Relaxed structures from a DFT study of a free-standing (001) film of 6 cation layers cut from tetragonal (P42/nmc) HfO2; indexed on a 3.6 × 3.6 × 5.2 Å cell, with 2 × (O replaced by 2 F) on each face per 25 Å² cell

They can include metastable forms, forms that only their symmetry keeps from distorting, and reference structures, such as a clean host or a free molecule. Many lattices were held, and may come from another functional. Learned potentials proposed many of the starting structures, and made any amorphous part.

A film (8 F, 12 Hf and 20 O atoms), relaxed in r2SCAN+rVV10:
40
Lattice="5.0421 0 0 0 5.0421 0 0 0 29.2" pbc="T T F"
F 1.147 3.73 7.014
O 1.741 1.21 7.202
F 3.661 3.155 7.551
F 4.258 0.535 7.703
Hf 0.384 2.187 8.134
Hf 2.432 4.763 8.265
O 1.163 3.505 9.534
O 1.414 1.005 9.706
F 4.063 1.783 9.817
O 3.522 4.26 9.981
Hf 0.039 0.018 10.935
Hf 2.486 2.624 10.988
O 1.243 3.949 12.125
O 3.816 1.08 12.167
O 1.309 1.445 12.28
O 3.719 3.576 12.375
Hf 2.548 0.001 13.478
Hf 5.033 2.485 13.518
O 3.68 1.402 14.691
O 1.37 3.601 14.659
O 1.183 1.085 14.793
O 3.863 3.922 14.83
Hf 2.522 2.523 16.019
Hf 0.01 5.032 16.039
O 3.981 1.21 17.267
O 1.469 1.305 17.344
O 1.078 3.798 17.253
O 3.587 3.703 17.365
Hf 0.008 2.507 18.557
Hf 2.53 5.035 18.555
O 3.57 1.237 19.808
O 1.497 3.772 19.799
O 1.04 1.263 19.856
O 4.028 3.744 19.869
Hf 2.536 2.513 21.099
Hf 0.012 5.031 21.124
F 1.641 0.97 22.178
F 4.15 1.532 22.16
F 0.92 3.488 22.157
F 3.427 4.05 22.186

A film (8 F, 12 Hf and 20 O atoms), relaxed in r2SCAN+rVV10:
40
Lattice="5.0421 0 0 0 5.0421 0 0 0 29.5" pbc="T T F"
F 3.704 1.166 7.003
O 1.185 1.759 7.198
F 3.129 3.678 7.534
F 0.505 4.277 7.693
Hf 2.164 0.399 8.123
Hf 4.736 2.448 8.257
O 3.484 1.173 9.522
O 0.985 1.439 9.71
F 1.747 4.082 9.789
O 4.213 3.543 9.965
Hf 5.04 0.044 10.929
Hf 2.607 2.513 10.977
O 3.949 1.306 12.097
O 1.085 3.755 12.102
O 1.43 1.266 12.279
O 3.602 3.782 12.367
Hf 2.493 0.013 13.491
Hf 0.017 2.551 13.474
O 1.434 3.753 14.633
O 3.604 1.281 14.654
O 1.083 1.282 14.846
O 3.955 3.753 14.867
Hf 5.014 0.013 16.009
Hf 2.538 2.551 16.026
O 1.082 3.783 17.133
O 3.952 1.266 17.221
O 1.429 1.307 17.403
O 3.607 3.756 17.398
Hf 0.088 2.514 18.523
Hf 2.521 0.045 18.571
O 1.694 3.544 19.534
F 4.271 4.083 19.711
O 3.508 1.44 19.79
O 0.966 1.174 19.978
Hf 2.218 2.449 21.243
Hf 4.688 0.4 21.376
F 3.028 4.279 21.807
F 0.611 3.68 21.965
O 3.709 1.761 22.302
F 1.186 1.168 22.497

A film (8 F, 12 Hf and 20 O atoms), relaxed in r2SCAN+rVV10:
40
Lattice="5.0421 0 0 0 5.0421 0 0 0 28.8" pbc="T T F"
F 4.132 0.969 7.003
F 1.612 1.556 7.003
F 3.423 3.49 7.003
F 0.902 4.077 7.003
Hf 2.517 0.002 8.063
Hf 5.038 2.523 8.062
O 1.042 1.203 9.324
O 3.563 1.323 9.325
O 1.472 3.724 9.325
O 3.994 3.844 9.325
Hf 5.039 0.003 10.61
Hf 2.518 2.524 10.609
O 3.99 1.246 11.875
O 1.468 1.281 11.876
O 1.047 3.802 11.875
O 3.568 3.767 11.876
Hf 2.518 0.003 13.135
Hf 5.039 2.524 13.135
O 1.048 1.265 14.401
O 3.569 1.262 14.401
O 1.467 3.786 14.401
O 3.989 3.784 14.401
Hf 5.039 0.003 15.666
Hf 2.518 2.524 15.666
O 1.468 1.244 16.925
O 3.989 1.284 16.925
O 1.047 3.765 16.925
O 3.568 3.805 16.925
Hf 2.518 0.004 18.191
Hf 5.039 2.525 18.191
O 3.564 1.201 19.477
O 1.043 1.328 19.477
O 3.993 3.722 19.477
O 1.472 3.849 19.478
Hf 5.039 0.004 20.738
Hf 2.518 2.525 20.738
F 1.612 0.97 21.797
F 4.133 1.559 21.797
F 0.903 3.491 21.797
F 3.424 4.08 21.797

A film (8 F, 12 Hf and 20 O atoms), relaxed in r2SCAN+rVV10:
40
Lattice="5.0421 0 0 0 5.0421 0 0 0 31" pbc="T T F"
F 3.429 4.942 7.018
F 1.092 3.152 7.763
F 3.608 2.555 7.97
F 1.269 0.66 8.274
Hf 2.691 4.269 8.629
Hf 0.129 2.069 9.234
O 3.918 0.473 9.648
O 1.257 3.598 10.203
O 3.754 3.131 10.425
O 1.027 1.181 10.866
Hf 4.797 4.693 11.405
Hf 2.265 2.495 11.813
O 3.557 0.977 12.336
O 1.194 3.995 12.817
O 3.738 3.621 13.038
O 1.29 1.524 13.474
Hf 2.682 0.123 14.058
Hf 0.13 2.854 14.426
O 3.524 1.728 15.01
O 1.408 4.209 15.438
O 3.929 4.18 15.638
O 0.91 1.822 16.146
Hf 2.688 2.806 16.679
Hf 0.154 0.143 17.017
O 3.393 1.121 17.572
O 1.419 3.806 18.06
O 3.94 3.787 18.226
O 0.854 1.121 18.768
Hf 2.678 0.117 19.286
Hf 0.147 2.822 19.631
O 3.36 1.858 20.145
O 1.411 4.159 20.682
O 3.925 4.249 20.805
O 0.847 1.793 21.398
Hf 2.661 2.851 21.825
Hf 0.149 0.127 22.355
F 3.279 1.05 22.639
F 4.037 3.561 23.177
F 1.517 3.878 23.191
F 0.473 1.045 23.982
